Relaxed structures from a DFT study of interstitial H near the interface of SiO2 on the polar faces of 4H-SiC

They can include metastable forms and reference structures, such as a clean host or a free molecule. Learned potentials proposed many of the starting structures, and made any amorphous part.

A periodic cell (C91H9O63Si120, net moment 1 μB), relaxed in r2SCAN:
283
Lattice="11.0972 0 0 -0.4268 11.089 0 -0.8096 0.6209 25.9901" pbc="T T T"
H 3.201 9.855 0.339
C 4.06 4.644 0.499
C 4.949 1.656 0.637
C 3.157 7.633 0.617
C 10.85 0.08 0.719
C 1.919 2.393 0.714
C 0.963 5.285 0.721
C 6.15 6.873 0.692
C 8.27 9.031 0.692
C 2.375 10.514 0.695
C 7.987 1.055 0.752
C 10.001 3.074 0.755
C 7.028 3.902 0.774
C 9.173 6.071 0.806
C 0.163 8.274 0.794
C 5.308 9.838 0.797
Si 3.636 2.913 1.227
Si 2.744 5.845 1.164
Si 5.734 5.138 1.293
Si 7.849 7.326 1.347
Si 4.878 8.091 1.335
Si 7.053 10.338 1.28
Si 1.33 0.781 1.421
Si 6.62 2.188 1.354
Si 0.596 3.542 1.382
Si 8.735 4.322 1.38
Si -0.234 6.565 1.433
Si 1.846 8.77 1.369
Si 9.974 9.493 1.365
Si 4.096 11.115 1.41
Si 9.7 1.389 1.504
C 2.751 5.843 3.118
C 6.592 2.157 3.236
C 3.618 2.899 3.156
C 5.727 5.116 3.191
C 7.872 7.321 3.229
C 4.875 8.075 3.214
C 1.901 8.8 3.232
C 10.001 9.523 3.249
C 7.037 10.31 3.194
C 1.495 0.645 3.264
C 9.588 1.384 3.337
C 0.622 3.617 3.257
C 8.735 4.356 3.256
C -0.226 6.571 3.284
C 4.042 11.044 3.255
Si 5.308 3.39 3.84
Si 2.335 4.127 3.817
Si 4.446 6.342 3.82
Si 6.592 8.573 3.835
Si 6.188 0.435 3.869
Si 3.187 1.181 3.866
Si 0.209 1.891 3.869
Si 8.299 2.63 3.891
Si 10.446 4.84 3.888
Si 7.439 5.594 3.851
Si 1.492 7.059 3.851
Si 9.58 7.805 3.883
Si 3.605 9.307 3.864
Si 0.62 10.022 3.882
Si 8.725 10.756 3.898
C 5.311 3.382 5.742
C 2.343 4.125 5.731
C 7.44 5.597 5.744
C 4.451 6.345 5.725
C 1.492 7.073 5.745
C 6.588 8.566 5.735
C 6.171 0.419 5.757
C 3.183 1.176 5.762
C 0.201 1.897 5.774
C 8.296 2.635 5.771
C 10.44 4.849 5.768
C 9.583 7.808 5.767
C 3.605 9.306 5.756
C 0.618 10.028 5.774
C 8.725 10.753 5.78
Si 1.475 0.673 6.398
Si 9.584 1.397 6.38
Si 6.587 2.142 6.38
Si 3.612 2.896 6.388
Si 0.637 3.623 6.373
Si 8.726 4.362 6.374
Si 5.728 5.112 6.36
Si 2.761 5.843 6.381
Si -0.219 6.576 6.371
Si 7.863 7.328 6.363
Si 4.883 8.068 6.371
Si 1.904 8.799 6.39
Si 10.008 9.531 6.401
Si 7.017 10.278 6.398
Si 4.036 11.029 6.392
C 5.725 5.114 8.245
C -0.214 6.583 8.248
C 7.861 7.334 8.24
C 1.477 0.672 8.291
C 9.577 1.394 8.257
C 6.58 2.13 8.263
C 3.613 2.889 8.289
C 0.643 3.629 8.257
C 8.73 4.36 8.252
C 2.758 5.844 8.281
C 4.885 8.066 8.267
C 1.906 8.799 8.28
C 10.01 9.536 8.286
C 7.014 10.281 8.29
C 4.034 11.023 8.288
Si 6.992 3.861 8.843
Si 9.161 6.116 8.832
Si 7.875 0.921 8.918
Si 4.882 1.655 8.943
Si 1.908 2.403 8.926
Si 10.039 3.108 8.853
Si 4.033 4.611 8.922
Si 1.051 5.347 8.912
Si 6.163 6.834 8.892
Si 3.187 7.568 8.919
Si 0.196 8.302 8.906
Si 8.296 9.048 8.909
Si 5.308 9.786 8.925
Si 2.329 10.526 8.918
Si -0.665 11.269 8.911
C 10.049 3.098 10.717
C 6.983 3.851 10.695
C 9.16 6.122 10.683
C 7.877 0.925 10.831
C 1.906 2.411 10.835
C 4.036 4.612 10.83
C 1.05 5.345 10.825
C 6.164 6.832 10.791
C 3.191 7.57 10.827
C 0.192 8.297 10.798
C 8.294 9.047 10.804
C 5.308 9.786 10.831
C 2.325 10.526 10.808
C -0.67 11.276 10.805
C 4.879 1.653 10.873
Si 8.731 4.357 11.113
Si 1.47 0.677 11.417
Si 5.769 5.095 11.399
Si -0.259 6.563 11.407
Si 7.88 7.302 11.399
Si 1.895 8.802 11.427
Si 10.012 9.545 11.406
Si 7.019 10.282 11.448
Si 9.585 1.428 11.46
Si 6.604 2.166 11.458
Si 3.599 2.903 11.506
Si 0.602 3.624 11.463
Si 2.762 5.846 11.463
Si 4.899 8.062 11.471
Si 4.019 11 11.485
C 8.736 4.341 12.838
C 1.474 0.679 13.276
C 5.813 5.082 13.282
C -0.288 6.536 13.31
C 7.898 7.273 13.297
C 1.875 8.798 13.303
C 10.014 9.561 13.277
C 7.018 10.281 13.338
C 9.582 1.454 13.441
C 6.617 2.178 13.394
C 0.563 3.628 13.42
C 2.78 5.86 13.371
C 4.916 8.056 13.416
C 4.016 10.981 13.408
C 3.58 2.922 13.471
Si 7.634 5.44 13.813
Si 8.353 2.881 13.895
Si 10.193 4.795 13.865
Si 4.551 6.3 13.935
Si 1.418 7.075 13.909
Si 9.594 7.817 13.862
Si 0.616 10.047 13.898
Si 8.727 10.78 13.942
Si 6.165 0.428 13.973
Si 3.161 1.148 13.972
Si 0.223 1.876 14.004
Si 5.345 3.413 13.973
Si 6.659 8.529 13.976
Si 3.554 9.217 14.042
Si 2.244 4.196 14.053
C 8.716 4.409 15.163
H 1.257 7.15 15.356
O 9.535 7.951 15.494
O 0.669 10.214 15.546
O 6.047 0.429 15.59
O 2.958 1.029 15.605
O 5.506 3.623 15.608
O 4.786 6.163 15.567
O 6.984 8.568 15.611
O 8.731 10.525 15.577
O 0.428 1.663 15.667
O 1.992 4.478 15.672
O 3.324 8.942 15.661
Si 8.483 9.013 16.145
Si 1.531 0.548 16.233
H 8.696 4.449 16.249
Si 5.181 4.912 16.533
H 10.395 1.745 17.099
Si 2.395 5.129 17.109
O 2.437 6.746 17.108
Si 3.076 8.242 17.119
Si 6.214 0.744 17.15
O 7.439 1.784 17.312
O 3.876 4.566 17.425
O 6.272 5.279 17.664
O 8.751 8.963 17.713
O 4.878 1.448 17.756
O 4.539 8.172 17.791
O 1.224 11.506 17.835
O 6.077 10.402 17.872
O 10.006 1.522 17.957
O 2.09 9.104 18.073
O 1.495 4.577 18.336
Si 8.596 2.148 18.382
O 8.717 3.77 18.519
Si 5.575 9.062 18.639
O 8.946 6.478 18.696
Si 8.387 7.983 18.942
Si 1.474 10.324 18.944
O 6.775 8.061 19.052
Si 4.553 2.211 19.153
O 2.99 2.596 19.287
Si 5.88 5.035 19.26
O 5.488 3.479 19.42
Si 8.699 5.074 19.483
O 0.058 10.013 19.646
Si 1.878 3.696 19.658
H 4.829 5.929 19.735
O 8.142 1.444 19.771
O 4.845 9.549 19.983
O 7.227 5.229 20.14
O 0.523 2.988 20.198
O 2.497 10.666 20.177
O 4.964 1.159 20.302
O 9.044 8.579 20.28
O 9.802 4.868 20.639
Si 4.051 10.759 20.674
Si 10.085 9.689 20.813
O 2.429 4.644 20.884
Si 8.658 1.161 21.27
Si -0.525 3.597 21.291
O 9.247 10.984 21.303
O 9.509 2.472 21.716
O 1.039 6.691 21.747
O -0.233 9.027 22.073
O 7.343 0.919 22.206
Si 1.64 5.242 22.176
O 4.51 10.657 22.227
O 0.401 4.21 22.497
Si 0.175 7.628 22.745
Si 5.615 11.518 23.062
O 9.946 6.794 23.192
O 2.519 5.507 23.511
O 5.213 1.574 23.812
O 1.123 7.897 24.04
O 8.815 4.465 24.077
O 4.122 3.713 24.222
O 2.626 1.605 24.336
O 9.723 2.035 24.3
O 5.063 6.009 24.299
O 3.923 8.208 24.267
O 6.663 8.252 24.267
O 2.328 10.114 24.284
O 8.687 10.371 24.298
O 6.141 10.659 24.314
O -0.038 11.276 24.262
Si 9.575 5.875 24.466
Si 3.672 5.184 24.606
Si 4.086 2.217 24.742
Si 2.416 8.555 24.743
Si 5.308 7.526 24.815
Si 7.301 9.673 24.83
Si 1.454 11.355 24.805
Si 9.595 11.628 24.856
Si 8.768 3.135 25.038
O 7.422 2.152 25.332
O -0.107 5.666 25.278
O 8.539 6.772 25.347
H 1.028 3.032 25.611
H 6.249 4.504 25.669
H -0.65 8.843 25.689
H 4.481 10.487 25.693

A periodic cell (C91H9O63Si120, net moment 1 μB), relaxed in r2SCAN:
283
Lattice="11.0972 0 0 -0.4268 11.089 0 -0.8096 0.6209 25.9901" pbc="T T T"
H 5.189 9.046 0.359
C 4.055 4.62 0.479
C 4.926 1.672 0.647
C 3.119 7.612 0.595
C 5.377 10.094 0.581
C 7.985 1.067 0.739
C 0.971 5.294 0.729
C 6.199 6.828 0.669
C 8.274 9.031 0.685
C 10.855 0.113 0.757
C 1.885 2.381 0.759
C 10.023 3.059 0.777
C 7.037 3.886 0.776
C 9.189 6.07 0.81
C 0.182 8.289 0.797
C 2.321 10.561 0.752
Si 3.621 2.909 1.23
Si 2.758 5.83 1.182
Si 6.601 2.182 1.348
Si 5.723 5.11 1.301
Si 7.862 7.325 1.345
Si 1.891 8.822 1.337
Si 7.081 10.36 1.26
Si 1.46 0.661 1.376
Si 0.607 3.578 1.384
Si 8.739 4.32 1.384
Si -0.22 6.582 1.433
Si 9.985 9.5 1.369
Si 4.019 11.083 1.351
Si 9.649 1.38 1.493
Si 4.73 7.547 1.502
C 2.728 5.83 3.143
C 6.596 2.145 3.233
C 3.617 2.9 3.164
C 5.737 5.093 3.205
C 7.872 7.316 3.227
C 4.88 8.084 3.249
C 1.905 8.799 3.226
C 7.037 10.31 3.176
C 4.037 11.034 3.227
C 1.469 0.664 3.257
C 9.605 1.387 3.328
C 0.616 3.602 3.262
C 8.738 4.353 3.258
C -0.226 6.57 3.287
C 10 9.518 3.252
Si 5.311 3.377 3.847
Si 2.332 4.118 3.831
Si 4.439 6.314 3.817
Si 6.599 8.574 3.828
Si 6.173 0.424 3.853
Si 3.184 1.178 3.852
Si 0.211 1.892 3.921
Si 8.299 2.631 3.887
Si 10.445 4.841 3.89
Si 7.44 5.586 3.855
Si 1.49 7.065 3.856
Si 9.58 7.801 3.884
Si 3.601 9.313 3.86
Si 0.618 10.023 3.876
Si 8.729 10.75 3.892
C 6.17 0.412 5.748
C 5.311 3.373 5.747
C 2.341 4.118 5.741
C 7.442 5.593 5.746
C 4.451 6.332 5.732
C 6.59 8.562 5.73
C 3.184 1.167 5.756
C 0.2 1.893 5.795
C 8.297 2.629 5.769
C 10.443 4.846 5.77
C 1.492 7.071 5.751
C 9.583 7.805 5.767
C 3.605 9.301 5.755
C 0.62 10.026 5.771
C 8.723 10.752 5.774
Si 1.481 0.665 6.403
Si 9.578 1.393 6.386
Si 6.585 2.133 6.378
Si 3.612 2.887 6.39
Si 0.638 3.625 6.385
Si 8.727 4.359 6.374
Si 5.728 5.106 6.363
Si 2.761 5.839 6.386
Si -0.218 6.576 6.373
Si 7.864 7.324 6.363
Si 4.883 8.06 6.366
Si 1.906 8.795 6.39
Si 10.009 9.529 6.397
Si 7.014 10.274 6.393
Si 4.037 11.022 6.388
C 5.726 5.109 8.248
C -0.215 6.581 8.25
C 7.861 7.332 8.24
C 1.478 0.669 8.293
C 9.576 1.39 8.259
C 6.581 2.125 8.262
C 3.612 2.884 8.289
C 0.642 3.627 8.263
C 8.73 4.356 8.252
C 2.757 5.84 8.284
C 4.885 8.063 8.264
C 1.906 8.797 8.281
C 10.01 9.535 8.283
C 7.013 10.279 8.286
C 4.034 11.02 8.286
Si 6.992 3.857 8.843
Si 9.16 6.114 8.832
Si 7.873 0.916 8.919
Si 4.882 1.651 8.942
Si 1.908 2.4 8.929
Si 10.037 3.106 8.856
Si 4.032 4.608 8.922
Si 1.05 5.346 8.916
Si 6.162 6.83 8.892
Si 3.187 7.565 8.919
Si 0.196 8.301 8.905
Si 8.295 9.045 8.907
Si 5.308 9.782 8.923
Si 2.331 10.522 8.918
Si -0.665 11.266 8.911
C 10.048 3.096 10.718
C 6.983 3.849 10.695
C 9.159 6.12 10.682
C 7.876 0.923 10.83
C 1.905 2.41 10.835
C 4.036 4.61 10.83
C 1.049 5.344 10.826
C 6.164 6.831 10.791
C 3.191 7.569 10.826
C 0.191 8.296 10.797
C 8.294 9.046 10.802
C 5.308 9.784 10.829
C 2.325 10.525 10.807
C -0.67 11.275 10.804
C 4.879 1.651 10.872
Si 8.73 4.355 11.113
Si 1.47 0.676 11.416
Si 5.769 5.093 11.398
Si -0.26 6.563 11.407
Si 7.879 7.3 11.398
Si 1.894 8.8 11.426
Si 10.011 9.544 11.405
Si 7.018 10.28 11.447
Si 9.585 1.427 11.459
Si 6.604 2.164 11.458
Si 3.599 2.902 11.506
Si 0.601 3.623 11.464
Si 2.762 5.845 11.462
Si 4.899 8.061 11.47
Si 4.02 10.998 11.484
C 8.736 4.341 12.838
C 1.474 0.679 13.274
C 5.812 5.082 13.28
C -0.288 6.536 13.311
C 7.897 7.273 13.297
C 1.875 8.799 13.302
C 10.013 9.56 13.276
C 7.018 10.281 13.336
C 9.582 1.455 13.439
C 6.617 2.178 13.393
C 0.562 3.628 13.418
C 2.78 5.861 13.369
C 4.916 8.057 13.415
C 4.017 10.982 13.406
C 3.58 2.922 13.47
Si 7.633 5.44 13.813
Si 8.353 2.881 13.895
Si 10.192 4.795 13.865
Si 4.55 6.301 13.933
Si 1.418 7.075 13.908
Si 9.593 7.818 13.863
Si 0.615 10.047 13.896
Si 8.726 10.781 13.94
Si 6.166 0.429 13.971
Si 3.161 1.148 13.97
Si 0.223 1.876 14
Si 5.345 3.414 13.973
Si 6.658 8.529 13.976
Si 3.553 9.219 14.041
Si 2.244 4.197 14.051
C 8.716 4.409 15.163
H 1.256 7.151 15.355
O 9.533 7.954 15.495
O 0.667 10.216 15.544
O 6.051 0.431 15.588
O 2.957 1.028 15.603
O 5.506 3.627 15.606
O 4.785 6.168 15.564
O 6.983 8.572 15.611
O 8.73 10.528 15.574
O 0.43 1.666 15.662
O 1.99 4.483 15.669
O 3.321 8.948 15.659
Si 8.482 9.018 16.144
Si 1.53 0.55 16.23
H 8.696 4.451 16.249
Si 5.181 4.918 16.532
Si 6.216 0.757 17.146
H 10.401 1.768 17.078
Si 2.393 5.137 17.106
O 2.437 6.753 17.105
Si 3.072 8.251 17.119
O 7.444 1.795 17.304
O 3.874 4.573 17.421
O 4.88 1.471 17.739
O 6.271 5.289 17.66
O 8.748 8.976 17.712
O 4.536 8.186 17.789
O 1.22 11.513 17.831
O 10.014 1.548 17.938
O 6.072 10.418 17.876
O 2.082 9.111 18.072
O 1.49 4.586 18.33
Si 8.604 2.168 18.368
O 8.719 3.79 18.506
Si 5.57 9.075 18.64
O 8.944 6.496 18.695
Si 8.382 8 18.943
Si 1.467 10.333 18.942
O 6.77 8.075 19.05
Si 4.55 2.226 19.14
O 2.986 2.607 19.276
Si 5.88 5.048 19.257
O 5.484 3.493 19.417
Si 8.7 5.089 19.476
O 0.049 10.028 19.643
Si 1.876 3.707 19.651
H 4.831 5.945 19.731
O 8.16 1.465 19.758
O 4.837 9.557 19.983
O 7.228 5.239 20.136
O 0.522 3 20.195
O 2.49 10.678 20.172
O 4.963 1.168 20.28
O 9.035 8.598 20.281
O 9.803 4.882 20.632
Si 4.045 10.774 20.666
Si 10.08 9.707 20.814
O 2.43 4.658 20.873
Si 8.661 1.187 21.263
Si -0.521 3.615 21.288
O 9.24 11.001 21.308
O 9.513 2.493 21.721
O 1.048 6.711 21.737
O -0.236 9.041 22.069
O 7.332 0.971 22.182
Si 1.646 5.26 22.165
O 4.503 10.689 22.217
O 0.404 4.233 22.49
Si 0.195 7.651 22.743
Si 5.624 11.535 23.044
O 9.973 6.806 23.201
O 2.526 5.522 23.499
O 5.23 1.557 23.861
O 1.154 7.932 24.022
O 8.846 4.466 24.093
O 4.117 3.704 24.182
O 6.203 10.635 24.236
O 9.774 2.034 24.311
O 5.076 5.989 24.283
O 3.949 8.195 24.276
O 6.694 8.232 24.267
O 2.402 10.128 24.329
O 8.736 10.365 24.332
O 0.011 11.244 24.326
O 2.626 1.594 24.368
Si 9.602 5.883 24.47
Si 3.677 5.173 24.589
Si 4.076 2.224 24.75
Si 2.447 8.571 24.749
Si 5.333 7.505 24.798
Si 7.334 9.662 24.814
Si 1.508 11.325 24.899
Si 9.643 11.628 24.882
Si 8.812 3.129 25.04
O 7.46 2.149 25.325
O -0.083 5.671 25.285
O 8.558 6.768 25.352
H 4.637 11.096 25.555
H 0.993 3.016 25.654
H 6.252 4.497 25.671
H -0.645 8.86 25.692

A periodic cell (C91H9O63Si120, charge -1), relaxed in r2SCAN:
283
Lattice="11.0972 0 0 -0.4268 11.089 0 -0.8096 0.6209 25.9901" pbc="T T T"
C 4.054 4.631 0.494
C 4.89 1.655 0.596
C 3.158 7.608 0.625
C 7.98 1.054 0.654
C 0.97 5.297 0.728
C 6.155 6.839 0.699
C 8.256 9.037 0.707
C 5.279 9.751 0.726
C 10.853 0.105 0.757
C 1.876 2.377 0.756
C 10.017 3.053 0.77
C 7.02 3.851 0.781
C 9.175 6.057 0.812
C 0.176 8.284 0.8
C 2.326 10.556 0.753
Si 3.618 2.892 1.216
Si 2.75 5.844 1.165
Si 5.744 5.103 1.285
Si 7.848 7.326 1.342
Si 4.872 8.06 1.324
Si 1.894 8.819 1.333
Si 6.959 10.374 1.286
Si 4.088 11.045 1.348
Si 1.464 0.649 1.369
Si 6.579 2.088 1.354
Si 0.6 3.573 1.376
Si 8.719 4.301 1.377
Si -0.233 6.58 1.428
Si 9.964 9.495 1.367
Si 9.626 1.359 1.469
H 6.251 0.462 1.931
C 2.749 5.834 3.123
C 3.621 2.892 3.156
C 5.724 5.11 3.192
C 7.878 7.301 3.231
C 4.879 8.063 3.214
C 1.905 8.794 3.226
C 7.066 10.253 3.223
C 4.01 11.019 3.242
C 1.464 0.661 3.253
C 9.591 1.377 3.314
C 6.605 2.195 3.263
C 0.617 3.602 3.258
C 8.741 4.35 3.256
C -0.221 6.564 3.284
C 10.008 9.511 3.255
Si 6.183 0.424 3.77
Si 3.184 1.167 3.843
Si 5.313 3.388 3.84
Si 2.341 4.114 3.811
Si 7.439 5.581 3.842
Si 4.449 6.336 3.814
Si 1.496 7.065 3.84
Si 6.601 8.552 3.838
Si 0.201 1.884 3.903
Si 8.296 2.633 3.886
Si 10.444 4.838 3.88
Si 9.58 7.797 3.878
Si 3.606 9.301 3.854
Si 0.622 10.017 3.867
Si 8.728 10.732 3.893
C 6.17 0.409 5.727
C 5.307 3.377 5.748
C 2.34 4.118 5.731
C 7.441 5.585 5.744
C 4.452 6.335 5.727
C 1.492 7.067 5.743
C 6.587 8.549 5.743
C 3.183 1.168 5.755
C 0.199 1.89 5.786
C 8.302 2.625 5.773
C 10.442 4.844 5.766
C 9.583 7.8 5.768
C 3.608 9.294 5.757
C 0.623 10.022 5.77
C 8.729 10.749 5.78
Si 1.483 0.662 6.391
Si 9.579 1.388 6.381
Si 6.583 2.122 6.357
Si 3.611 2.886 6.379
Si 0.638 3.621 6.371
Si 8.727 4.352 6.367
Si 5.728 5.103 6.355
Si 2.761 5.837 6.373
Si -0.218 6.572 6.364
Si 7.862 7.318 6.358
Si 4.883 8.058 6.366
Si 1.909 8.792 6.38
Si 10.01 9.526 6.391
Si 7.008 10.276 6.375
Si 4.047 11.022 6.369
C 5.726 5.108 8.246
C -0.214 6.577 8.247
C 7.862 7.327 8.241
C 1.478 0.666 8.29
C 9.578 1.387 8.26
C 6.581 2.123 8.255
C 3.611 2.882 8.286
C 0.642 3.623 8.257
C 8.731 4.354 8.252
C 2.758 5.837 8.28
C 4.884 8.059 8.268
C 1.906 8.793 8.279
C 10.011 9.53 8.283
C 7.013 10.275 8.282
C 4.034 11.017 8.281
Si 10.038 3.103 8.849
Si 6.991 3.852 8.834
Si 9.162 6.11 8.827
Si 7.872 0.913 8.908
Si 4.883 1.647 8.931
Si 1.908 2.397 8.92
Si 4.033 4.604 8.914
Si 1.052 5.342 8.906
Si 6.163 6.828 8.887
Si 3.187 7.562 8.913
Si 0.197 8.297 8.899
Si 8.294 9.043 8.898
Si 5.308 9.782 8.915
Si 2.333 10.52 8.909
Si -0.665 11.262 8.905
C 10.049 3.093 10.715
C 6.983 3.846 10.691
C 9.161 6.117 10.681
C 7.876 0.92 10.827
C 1.905 2.407 10.833
C 4.036 4.607 10.828
C 1.05 5.34 10.823
C 6.164 6.828 10.79
C 3.19 7.565 10.826
C 0.192 8.293 10.795
C 8.294 9.043 10.801
C 5.308 9.782 10.827
C 2.326 10.522 10.805
C -0.669 11.271 10.803
C 4.878 1.648 10.869
Si 8.73 4.352 11.107
Si 1.471 0.672 11.411
Si 5.769 5.09 11.392
Si -0.259 6.559 11.401
Si 7.88 7.298 11.392
Si 1.895 8.798 11.421
Si 10.011 9.54 11.399
Si 7.018 10.277 11.441
Si 9.585 1.423 11.452
Si 6.604 2.161 11.451
Si 3.599 2.898 11.499
Si 0.602 3.619 11.457
Si 2.762 5.842 11.456
Si 4.899 8.059 11.464
Si 4.02 10.996 11.478
C 8.736 4.338 12.833
C 1.474 0.676 13.272
C 5.812 5.079 13.278
C -0.288 6.533 13.308
C 7.898 7.27 13.294
C 1.875 8.796 13.3
C 10.014 9.557 13.274
C 7.018 10.279 13.335
C 9.582 1.451 13.437
C 6.617 2.175 13.39
C 0.563 3.625 13.417
C 2.78 5.857 13.367
C 4.916 8.054 13.413
C 4.017 10.979 13.406
C 3.58 2.919 13.469
Si 7.633 5.437 13.807
Si 8.353 2.877 13.889
Si 10.193 4.792 13.86
Si 4.551 6.298 13.929
Si 1.418 7.072 13.904
Si 9.593 7.814 13.858
Si 0.615 10.044 13.893
Si 8.726 10.777 13.936
Si 6.166 0.427 13.969
Si 3.161 1.146 13.967
Si 0.223 1.873 13.997
Si 5.345 3.411 13.968
Si 2.244 4.194 14.049
Si 6.658 8.526 13.971
Si 3.553 9.216 14.037
C 8.716 4.406 15.159
H 1.259 7.147 15.351
O 9.533 7.949 15.492
O 0.668 10.213 15.543
O 6.055 0.435 15.588
O 2.956 1.026 15.601
O 5.506 3.624 15.604
O 4.785 6.164 15.562
O 6.983 8.568 15.608
O 8.731 10.524 15.572
O 0.427 1.661 15.662
O 1.991 4.481 15.669
O 3.323 8.946 15.659
Si 8.482 9.013 16.14
Si 1.529 0.547 16.228
H 8.696 4.447 16.245
Si 5.181 4.914 16.528
Si 6.211 0.758 17.149
H 10.39 1.757 17.09
Si 2.394 5.134 17.106
O 2.44 6.751 17.105
Si 3.074 8.249 17.119
O 7.439 1.794 17.318
O 3.876 4.57 17.419
O 4.873 1.473 17.737
O 6.272 5.286 17.657
O 8.748 8.97 17.709
O 4.537 8.184 17.791
O 1.222 11.51 17.83
O 6.065 10.418 17.878
O 10.006 1.54 17.952
O 2.085 9.11 18.072
O 1.493 4.585 18.331
Si 8.598 2.165 18.386
O 8.718 3.788 18.513
Si 5.567 9.076 18.646
O 8.944 6.494 18.701
Si 8.384 8 18.946
Si 1.472 10.332 18.946
O 6.771 8.076 19.05
Si 4.548 2.224 19.143
O 2.987 2.613 19.286
Si 5.88 5.045 19.254
O 5.485 3.49 19.412
Si 8.7 5.087 19.485
O 0.053 10.026 19.644
Si 1.876 3.715 19.663
H 4.829 5.942 19.724
O 8.151 1.47 19.777
O 4.835 9.554 19.988
O 7.224 5.239 20.136
O 0.522 3.007 20.203
O 2.496 10.679 20.172
O 4.968 1.163 20.276
O 9.039 8.603 20.279
O 9.801 4.88 20.64
Si 4.05 10.774 20.68
Si 10.084 9.709 20.821
O 2.429 4.674 20.875
Si 8.656 1.184 21.283
Si -0.519 3.617 21.304
O 9.245 11.006 21.3
O 9.512 2.493 21.727
O 1.038 6.721 21.738
O -0.234 9.045 22.071
O 7.334 0.95 22.202
Si 1.65 5.279 22.176
O 4.509 10.69 22.226
O 0.414 4.24 22.494
Si 0.19 7.656 22.759
Si 5.612 11.545 23.079
O 9.962 6.814 23.2
O 2.529 5.564 23.499
O 5.212 1.6 23.826
O 1.138 7.926 24.042
O 8.878 4.46 24.066
O 4.038 3.705 24.157
O 2.603 1.56 24.326
O 9.844 2.045 24.314
O 5.086 5.977 24.304
O 3.929 8.154 24.265
O 6.667 8.256 24.284
O 2.396 10.104 24.329
O 8.687 10.399 24.325
O 6.149 10.656 24.292
O -0.001 11.189 24.331
Si 9.598 5.885 24.47
Si 3.672 5.183 24.599
Si 4.037 2.22 24.728
Si 5.322 7.501 24.827
Si 2.443 8.552 24.772
Si 7.301 9.686 24.856
Si 1.499 11.302 24.906
Si 9.643 11.622 24.887
Si 8.847 3.128 25.023
O 7.505 2.147 25.259
O -0.085 5.679 25.28
O 8.537 6.747 25.348
H 4.439 10.345 25.627
H 0.986 3.005 25.651
H 6.248 4.46 25.676
H -0.653 8.859 25.694
